Relaxed structures from a DFT study of O at the asymmetric 52.2° grain boundary (3 -4 0)/(2 -11 10) (Σ75) in CsCl-type RuAl

They can include metastable forms and reference structures, such as a clean host or a free molecule. Learned potentials proposed many of the starting structures, and made any amorphous part.

A form of the boundary (Al155O8Ru155), relaxed in r2SCAN:
318
Lattice="8.9491 0 0.008 -2.983 14.9152 0.0095 1.6744 -1.7267 31.7469" pbc="T T T"
Al 2.979 5.363 0.245
Al 0.002 5.364 0.252
Al 5.968 5.362 0.251
Ru 1.493 3.283 0.619
Ru 4.466 3.285 0.628
Ru 7.459 3.282 0.621
Al -0.006 1.197 0.925
Al 2.978 1.199 0.93
Al 5.964 1.202 0.933
Ru -1.495 14.02 1.172
Ru 1.486 14.022 1.169
Ru 4.469 14.021 1.179
Al 0 11.928 1.432
Al 2.987 11.933 1.467
Al 5.956 11.932 1.456
Ru -1.49 9.847 1.832
Ru 1.498 9.848 1.83
Ru 4.483 9.849 1.837
Al 0.011 7.757 2.087
Al 3.004 7.758 2.084
Al 5.965 7.757 2.091
Ru 4.479 5.649 2.329
Ru 1.504 5.652 2.328
Ru 7.461 5.651 2.334
Al -0.006 3.573 2.721
Al 2.976 3.569 2.739
Al 5.961 3.569 2.728
Ru 1.47 1.493 3.029
Ru 4.462 1.496 3.047
Ru 7.441 1.491 3.045
Al -0.013 14.328 3.262
Al 2.957 14.321 3.255
Al 5.957 14.316 3.264
Ru -1.488 12.209 3.52
Ru 1.454 12.219 3.516
Ru 4.483 12.219 3.557
Al 0.021 10.147 3.952
Al 5.971 10.149 3.969
Al 3.002 10.157 3.96
Ru 1.536 8.084 4.165
Ru 4.488 8.075 4.201
Ru 7.476 8.081 4.161
Al 0.028 5.956 4.339
Al 5.98 5.953 4.349
Al 3 5.944 4.35
Ru 1.463 3.873 4.84
Ru 7.448 3.877 4.83
Ru 4.474 3.895 4.853
Al 2.948 1.847 5.149
Al -0.047 1.807 5.179
Al 5.933 1.834 5.194
Ru 1.474 -0.264 5.353
Ru 4.427 -0.255 5.392
Ru 7.408 -0.29 5.361
Al 2.886 12.559 5.427
Al 6.069 12.529 5.548
Al -0.074 12.536 5.552
Ru -1.439 10.444 6.097
Ru 1.527 10.499 6.132
Al 0.092 8.376 6.216
Ru 4.497 10.498 6.175
Al 3.02 8.391 6.332
Al 6.011 8.381 6.29
Ru 1.553 6.24 6.39
Ru 4.516 6.262 6.405
Ru 7.517 6.259 6.37
Al 2.941 4.147 6.915
Al -0.028 4.15 6.952
Al 5.982 4.167 6.962
Al 8.874 -0.045 7.318
Al 2.888 0.148 7.376
Al 5.907 0.08 7.397
Ru 1.359 2.103 7.386
Ru 4.361 2.174 7.399
Ru 4.31 12.722 7.401
Ru 7.409 2.09 7.476
Ru 1.45 12.856 7.568
Ru -1.424 12.911 7.762
Al 6.049 10.443 8.175
Al 0.083 10.675 8.207
Al 0.1 6.482 8.307
Al 6.125 6.538 8.334
Al 3.079 6.408 8.387
Ru -1.292 8.504 8.431
Al 3.006 10.612 8.383
Ru 1.549 8.489 8.483
Ru 4.549 8.472 8.573
O 5.939 4.777 8.884
O 0.255 4.824 9.079
O 6.575 11.647 9.37
Al 5.473 13.066 9.495
Ru 2.889 13.417 9.518
Ru 0.259 13.85 9.548
Ru 1.021 0.163 9.563
Ru 4.866 1.122 9.634
Al 7.389 0.676 9.726
Al 2.485 2.225 9.692
Ru -0.115 2.831 9.788
Al 6.349 3.254 9.846
Ru 3.924 4.236 9.889
O 0.295 11.016 10.002
Al 1.542 4.941 10.378
Ru 7.679 5.551 10.399
Ru 2.771 7.144 10.636
Al 0.272 7.749 10.722
Ru 6.673 8.381 10.681
Al 5.132 6.397 10.755
Ru 1.868 9.877 10.889
Al 4.292 9.126 11.028
Al -0.796 10.349 11.236
Ru 5.819 11.12 11.295
Al 3.422 11.872 11.439
Ru 0.925 12.511 11.429
Al -1.594 13.319 11.616
Ru 4.902 13.976 11.634
Ru 2.927 0.443 11.69
Al 5.392 -0.283 11.761
Al 0.394 1.185 11.865
Ru 6.844 1.846 11.901
Al 4.379 2.522 11.928
Ru 1.921 3.196 12.056
Al 8.368 3.896 12.254
Ru 5.834 4.587 12.303
Al 3.329 5.3 12.455
Ru 0.816 6.017 12.526
Al 7.272 6.72 12.672
Ru 4.77 7.426 12.909
Al 2.282 8.145 12.916
Ru -0.182 8.779 12.996
Al 6.295 9.471 13.161
Ru 3.825 10.18 13.244
Al 1.342 10.832 13.371
Ru -1.129 11.581 13.404
Al 5.33 12.267 13.54
Ru 2.829 12.971 13.621
Al 0.361 13.683 13.691
Ru 0.872 -0.522 13.803
Al 7.322 0.167 13.882
Ru 4.838 0.862 13.94
Al 2.366 1.542 14.038
Ru 8.832 2.241 14.128
Al 6.341 2.917 14.239
Ru 3.856 3.617 14.296
Al 1.364 4.321 14.4
Ru 7.813 5.018 14.541
Al 5.332 5.684 14.658
Ru 2.827 6.414 14.76
Al 0.338 7.098 14.871
Ru 6.801 7.794 15.009
Al 4.305 8.525 15.176
Ru 1.816 9.18 15.219
Al -0.657 9.884 15.313
Ru 5.819 10.581 15.437
Al 3.328 11.271 15.526
Ru 0.84 11.978 15.597
Al -1.636 12.664 15.681
Ru 4.824 13.37 15.782
Al 5.326 -0.85 15.873
Ru 2.845 -0.155 15.965
Al 9.305 0.551 16.065
Ru 6.829 1.236 16.15
Al 4.341 1.943 16.22
Ru 1.85 2.633 16.31
Al 8.326 3.33 16.434
Ru 5.853 4.034 16.528
Al 3.364 4.69 16.571
Ru 0.868 5.42 16.738
Al 7.331 6.116 16.875
Ru 4.843 6.8 16.986
Al 2.337 7.53 17.088
Ru -0.144 8.197 17.206
Al 6.306 8.894 17.346
Ru 3.813 9.597 17.451
Al 1.328 10.297 17.508
Ru -1.163 10.973 17.618
Al 5.303 11.673 17.709
Ru 2.831 12.352 17.806
Al 0.347 13.048 17.865
Ru 6.797 13.737 17.944
Al 7.308 -0.469 18.056
Ru 4.84 0.244 18.126
Al 2.339 0.947 18.206
Ru 8.798 1.634 18.343
Al 6.327 2.383 18.376
Ru 3.844 3.035 18.502
Al 1.374 3.743 18.586
Ru 7.851 4.435 18.751
Al 5.387 5.069 18.831
Ru 2.899 5.788 18.838
Al 0.397 6.494 19.075
Ru 6.853 7.197 19.22
Al 4.34 7.915 19.292
Ru 1.835 8.627 19.444
Al -0.699 9.319 19.492
Ru 5.748 10.018 19.691
Al 3.29 10.692 19.818
Ru 0.825 11.369 19.846
Al 7.276 12.03 19.882
Al 2.277 13.498 19.986
Ru 2.767 -0.762 20.113
Al 9.263 -0.104 20.131
Ru 4.742 12.772 20.057
Ru 6.744 0.703 20.318
Al 4.248 1.343 20.308
Ru 1.85 2.095 20.452
Al 8.465 2.865 20.51
Al 3.377 4.089 20.719
Ru 5.801 3.337 20.858
Al 7.397 5.466 21.025
Al 2.537 6.818 20.991
Ru 0.996 4.834 21.066
Ru 4.898 6.07 21.111
Ru -0.01 7.663 21.347
Al 6.127 8.273 21.369
O 7.374 2.199 21.744
Ru 3.745 8.978 21.857
Al 1.32 9.961 21.901
Ru 7.784 10.384 21.959
Al 0.28 12.539 22.02
Al 5.184 10.989 22.054
Ru 2.803 12.092 22.113
Ru 7.41 -0.636 22.199
Ru 4.78 -0.202 22.229
Ru 6.648 13.051 22.184
Al 2.196 0.149 22.252
O 1.094 1.568 22.377
O 7.414 8.39 22.668
O 1.73 8.437 22.863
Ru 3.12 4.742 23.173
Ru 6.12 4.725 23.264
Ru 8.961 4.711 23.316
Al 4.663 2.603 23.363
Al 1.544 6.676 23.413
Al 7.569 6.733 23.44
Al 4.59 6.807 23.36
Al 7.586 2.54 23.54
Al 1.62 2.771 23.572
Ru 9.093 0.304 23.985
Ru 6.219 0.359 24.179
Ru 3.359 0.492 24.346
Ru 3.308 11.041 24.348
Ru 0.26 11.124 24.27
Al 1.762 13.134 24.35
Ru 6.31 11.111 24.361
Al 4.781 13.066 24.37
Al -1.205 13.26 24.429
Al 1.687 9.048 24.785
Al 4.728 9.067 24.832
Al 7.697 9.064 24.794
Ru 3.153 6.952 25.342
Al 4.649 4.823 25.415
Ru 0.152 6.956 25.377
Ru 6.116 6.975 25.356
Al 1.658 4.833 25.456
Al 7.577 4.838 25.53
Ru 3.172 2.717 25.572
Ru 6.142 2.716 25.615
Ru 9.108 2.77 25.65
Al 1.6 0.685 26.198
Al 7.743 0.678 26.195
Al 4.783 0.656 26.32
Ru 3.244 -1.411 26.376
Ru 3.242 13.47 26.355
Ru 6.195 13.479 26.394
Al 1.736 11.381 26.553
Al 4.721 11.368 26.598
Al 7.716 11.407 26.568
Ru 0.221 9.338 26.917
Ru 3.195 9.32 26.894
Ru 6.206 9.342 26.907
Al 1.689 7.262 27.398
Al 4.669 7.271 27.397
Al 7.641 7.258 27.408
Ru 3.181 5.14 27.546
Ru 0.193 5.133 27.586
Ru 6.133 5.13 27.581
Al 1.698 3.065 27.777
Al 4.667 3.057 27.787
Al 7.648 3.068 27.795
Ru 3.186 0.995 28.19
Ru 6.215 0.995 28.231
Ru 9.157 1.006 28.227
Al 1.712 -1.101 28.482
Al 4.712 -1.106 28.492
Al 7.682 -1.113 28.485
Ru 0.228 11.724 28.702
Ru 3.207 11.719 28.7
Ru 6.199 11.721 28.718
Al 1.708 9.645 29.019
Al 4.693 9.645 29.007
Al 7.675 9.642 29.026
Ru 0.208 7.563 29.412
Ru 3.19 7.566 29.418
Ru 6.165 7.562 29.419
Al 1.704 5.457 29.656
Al 4.665 5.456 29.663
Al 7.658 5.458 29.66
Ru 3.186 3.366 29.909
Ru 6.171 3.366 29.917
Ru 9.159 3.367 29.915
Al 1.713 1.282 30.291
Al 4.682 1.282 30.279
Al 7.669 1.287 30.315
Ru 3.2 -0.806 30.568
Ru 6.183 -0.808 30.578
Ru 9.164 -0.805 30.574
Al 1.705 12.013 30.814
Al 4.691 12.016 30.816
Al 7.675 12.018 30.822
Ru 0.21 9.932 31.125
Ru 3.203 9.93 31.119
Ru 6.176 9.932 31.128
Al 1.701 7.853 31.496
Al 4.69 7.851 31.502
Al 7.667 7.851 31.495
Ru 0.183 5.731 31.747
Ru 6.15 5.729 31.744
Ru 3.193 5.759 31.75

A form of the boundary (Al155O8Ru155), relaxed in r2SCAN:
318
Lattice="8.9491 0 0.005 -2.983 14.9152 -0.01 1.6693 -1.6483 31.6976" pbc="T T T"
Ru 1.508 7.439 0
Ru -1.492 7.458 0
Ru 4.475 7.458 -0.002
Al 2.984 5.361 0.242
Al 0.001 5.362 0.25
Al 5.965 5.362 0.251
Ru 1.493 3.281 0.619
Ru 4.469 3.281 0.625
Ru 7.456 3.281 0.62
Al -0.006 1.197 0.924
Al 2.978 1.199 0.932
Al 5.963 1.2 0.93
Ru -1.495 14.021 1.174
Ru 1.487 14.022 1.171
Ru 4.469 14.02 1.177
Al 0.002 11.931 1.447
Al 2.979 11.933 1.47
Al 5.963 11.931 1.455
Ru -1.485 9.848 1.829
Ru 1.494 9.849 1.833
Ru 4.481 9.849 1.837
Al 0.011 7.754 2.086
Al 3 7.757 2.083
Al 5.968 7.757 2.09
Ru 1.507 5.648 2.324
Ru 4.478 5.648 2.328
Ru 7.461 5.649 2.332
Al -0.005 3.57 2.721
Al 2.973 3.564 2.739
Al 5.962 3.57 2.729
Ru 1.469 1.489 3.03
Ru 4.465 1.493 3.045
Ru 7.439 1.49 3.041
Al -0.01 14.326 3.265
Al 2.953 14.315 3.26
Al 5.952 14.315 3.263
Ru -1.495 12.22 3.531
Ru 1.459 12.223 3.54
Ru 4.484 12.217 3.543
Al 5.983 10.149 3.953
Al 0.015 10.157 3.961
Al 2.992 10.157 3.954
Ru 1.532 8.085 4.167
Ru 4.488 8.071 4.19
Ru 7.482 8.083 4.162
Al 0.036 5.954 4.326
Al 5.979 5.95 4.345
Al 3 5.941 4.35
Ru 1.463 3.876 4.846
Ru 4.47 3.89 4.849
Ru 7.452 3.883 4.833
Al 2.948 1.835 5.148
Al -0.047 1.811 5.173
Al 5.929 1.833 5.188
Ru 4.425 14.63 5.348
Ru 1.463 -0.274 5.36
Ru 4.424 -0.274 5.399
Al 2.942 12.525 5.46
Al -0.092 12.528 5.571
Al 6.029 12.515 5.575
Ru 4.5 10.444 6.097
Ru -1.458 10.452 6.099
Ru 1.525 10.507 6.143
Al 0.094 8.401 6.23
Al 3.013 8.39 6.321
Al 6.021 8.392 6.282
Ru 1.546 6.252 6.389
Ru 4.523 6.274 6.399
Ru 7.536 6.271 6.352
Al 2.94 4.156 6.908
Al 5.981 4.17 6.94
Al -0.022 4.164 6.988
Al 8.872 -0.037 7.313
Al 2.885 0.142 7.373
Al 5.903 0.099 7.381
Ru 1.361 2.102 7.371
Ru 4.355 2.18 7.403
Ru 7.412 2.097 7.452
Ru 4.329 12.786 7.477
Ru 1.446 12.847 7.562
Ru -1.486 12.868 7.841
Al 0.061 10.706 8.226
Al 6.013 10.651 8.206
Al 0.089 6.533 8.307
Al 6.186 6.519 8.322
Al 3.042 10.655 8.324
Al 3.067 6.404 8.378
Ru -1.323 8.574 8.413
Ru 4.606 8.369 8.498
Ru 1.576 8.531 8.496
O 5.928 4.773 8.866
O 0.25 4.839 9.04
O 4.56 10.328 9.46
Al 5.538 13.064 9.519
Ru 2.851 13.48 9.521
Ru 0.234 13.827 9.532
Ru 1.024 0.186 9.558
Ru 4.853 1.14 9.637
Al 7.388 0.689 9.7
Al 2.478 2.246 9.68
Ru -0.117 2.841 9.772
Al 6.344 3.25 9.813
Ru 3.917 4.248 9.878
O 0.329 11.035 10.018
Al 1.532 4.951 10.353
Ru 7.674 5.549 10.379
Ru 2.767 7.164 10.622
Al 5.127 6.414 10.721
Al 0.26 7.757 10.708
Ru 6.693 8.375 10.683
Ru 1.82 9.877 10.916
Al 4.275 9.128 10.977
Ru 5.826 11.157 11.128
Al -0.824 10.381 11.201
Al 3.402 11.929 11.435
Ru 0.93 12.535 11.43
Al -1.611 13.281 11.559
Ru 4.888 14.015 11.613
Ru 2.914 0.441 11.671
Al 5.381 -0.252 11.77
Al 0.389 1.209 11.851
Ru 6.837 1.864 11.878
Al 4.368 2.533 11.918
Ru 1.916 3.215 12.039
Al 8.361 3.909 12.242
Ru 5.825 4.602 12.276
Al 3.328 5.316 12.436
Ru 0.813 6.028 12.502
Al 7.271 6.723 12.656
Ru 4.768 7.447 12.879
Al 2.271 8.153 12.906
Ru -0.199 8.795 12.971
Al 6.288 9.505 13.106
Ru 3.812 10.201 13.186
Al 1.33 10.85 13.361
Ru -1.142 11.597 13.358
Al 5.341 12.277 13.479
Ru 2.825 12.984 13.612
Al 0.348 13.701 13.68
Ru 0.861 -0.51 13.764
Al 7.314 0.189 13.86
Ru 4.824 0.885 13.929
Al 2.354 1.556 14.022
Ru 8.825 2.258 14.114
Al 6.333 2.94 14.214
Ru 3.843 3.635 14.277
Al 1.355 4.334 14.384
Ru 7.806 5.033 14.528
Al 5.325 5.702 14.629
Ru 2.821 6.426 14.742
Al 0.333 7.112 14.845
Ru 6.793 7.816 14.976
Al 4.294 8.543 15.138
Ru 1.81 9.197 15.194
Al -0.666 9.907 15.28
Ru 5.805 10.597 15.387
Al 3.324 11.279 15.491
Ru 0.833 11.996 15.577
Al -1.645 12.682 15.652
Ru 4.821 13.384 15.744
Al 2.335 14.082 15.838
Ru 2.832 -0.135 15.951
Al 9.298 0.567 16.044
Ru 6.821 1.253 16.119
Al 4.329 1.97 16.204
Ru 1.848 2.652 16.308
Al 8.319 3.342 16.416
Ru 5.844 4.053 16.501
Al 3.36 4.707 16.558
Ru 0.861 5.433 16.72
Al 7.32 6.137 16.851
Ru 4.832 6.823 16.954
Al 2.328 7.547 17.067
Ru -0.153 8.216 17.167
Al 6.298 8.915 17.312
Ru 3.81 9.614 17.419
Al 1.32 10.309 17.482
Ru -1.172 10.991 17.582
Al 5.3 11.693 17.674
Ru 2.83 12.365 17.767
Al 0.34 13.06 17.836
Ru 6.792 13.76 17.932
Al 7.305 -0.452 18.016
Ru 4.828 0.265 18.084
Al 2.312 0.972 18.216
Ru 8.796 1.653 18.337
Al 6.323 2.399 18.335
Ru 3.842 3.049 18.51
Al 1.365 3.744 18.59
Ru 7.852 4.454 18.725
Al 5.382 5.096 18.79
Ru 2.885 5.802 18.816
Al 0.383 6.527 19.04
Ru 6.84 7.221 19.194
Al 4.325 7.933 19.259
Ru 1.828 8.647 19.42
Al -0.708 9.34 19.454
Ru 5.738 10.034 19.656
Al 3.285 10.716 19.778
Ru 0.816 11.386 19.818
Al 7.264 12.04 19.844
Al 2.272 13.501 19.926
Ru 4.739 12.809 20.025
Ru 2.765 -0.766 20.082
Al 9.264 -0.031 20.136
Ru 6.723 0.714 20.266
Al 4.251 1.32 20.26
Al 8.477 2.868 20.495
Ru 1.827 2.092 20.568
Al 3.378 4.121 20.719
Ru 5.833 3.373 20.78
Ru 0.96 4.874 21.013
Al 7.393 5.493 20.988
Al 2.526 6.835 20.974
Ru 4.887 6.085 21.073
Ru -0.021 7.7 21.317
Al 6.122 8.298 21.343
O 7.324 2.214 21.677
Ru 3.736 9.001 21.818
Al 1.309 9.999 21.883
Ru 7.77 10.409 21.924
Al 5.175 11.004 22.016
Al 0.266 12.561 21.996
Ru 2.8 12.11 22.058
Ru 6.629 13.063 22.138
Ru 7.419 -0.578 22.164
Ru 4.802 -0.231 22.174
Al 2.115 0.185 22.177
O 3.093 2.922 22.236
O 7.403 8.41 22.656
O 1.726 8.476 22.83
Ru 6.077 4.718 23.2
Ru 3.047 4.88 23.198
Ru 8.977 4.675 23.282
Al 4.586 6.845 23.318
Al 4.612 2.594 23.372
Al 1.467 6.73 23.374
Al 7.565 6.716 23.389
Al 7.593 2.543 23.47
Al 1.64 2.598 23.49
Ru 9.139 0.381 23.854
Ru 6.207 0.402 24.134
Ru 3.324 0.463 24.219
Ru 0.241 11.152 24.244
Ru 3.298 11.069 24.293
Ru 6.293 11.147 24.325
Al 4.768 13.107 24.322
Al 1.75 13.151 24.315
Al -1.219 13.287 24.383
Al 7.676 9.086 24.708
Al 1.672 9.079 24.756
Al 4.713 9.093 24.787
Ru 0.118 6.979 25.344
Ru 3.13 6.975 25.296
Ru 6.107 6.998 25.306
Al 1.632 4.857 25.413
Al 4.64 4.86 25.374
Al 7.559 4.848 25.466
Ru 6.128 2.742 25.553
Ru 3.153 2.805 25.599
Ru 9.111 2.797 25.597
Al 1.624 0.735 26.121
Al 7.745 0.721 26.125
Al 4.711 0.724 26.236
Ru 0.245 13.534 26.337
Ru 3.229 13.524 26.297
Ru 6.191 13.524 26.335
Al 1.724 11.417 26.508
Al 4.706 11.415 26.548
Al 7.7 11.439 26.523
Ru 3.183 9.359 26.847
Ru 0.201 9.366 26.862
Ru 6.191 9.374 26.85
Al 4.653 7.309 27.345
Al 1.674 7.299 27.351
Al 7.618 7.295 27.37
Ru 0.171 5.166 27.534
Ru 3.165 5.178 27.505
Ru 6.122 5.164 27.529
Al 1.67 3.1 27.743
Al 4.662 3.092 27.742
Al 7.638 3.093 27.735
Ru 3.169 1.032 28.153
Ru 6.195 1.026 28.156
Ru 9.148 1.029 28.165
Al 1.701 -1.065 28.433
Al 4.7 -1.066 28.436
Al 7.663 -1.077 28.431
Ru 0.214 11.759 28.655
Ru 3.188 11.756 28.651
Ru 6.184 11.76 28.666
Al 1.691 9.679 28.966
Al 4.68 9.685 28.957
Al 7.658 9.679 28.975
Ru 0.192 7.6 29.363
Ru 3.175 7.601 29.368
Ru 6.146 7.601 29.372
Al 1.685 5.492 29.606
Al 4.653 5.492 29.613
Al 7.642 5.495 29.61
Ru 3.173 3.4 29.859
Ru 6.159 3.4 29.863
Ru 9.139 3.401 29.866
Al 1.691 1.319 30.241
Al 4.675 1.316 30.226
Al 7.651 1.318 30.248
Ru 3.185 -0.771 30.518
Ru 6.166 -0.773 30.525
Ru 9.148 -0.771 30.522
Al 1.69 12.05 30.766
Al 4.675 12.05 30.764
Al 7.659 12.052 30.771
Ru 0.197 9.968 31.076
Ru 3.184 9.968 31.071
Ru 6.16 9.968 31.077
Al 1.688 7.887 31.444
Al 7.652 7.887 31.445
Al 4.669 7.888 31.454
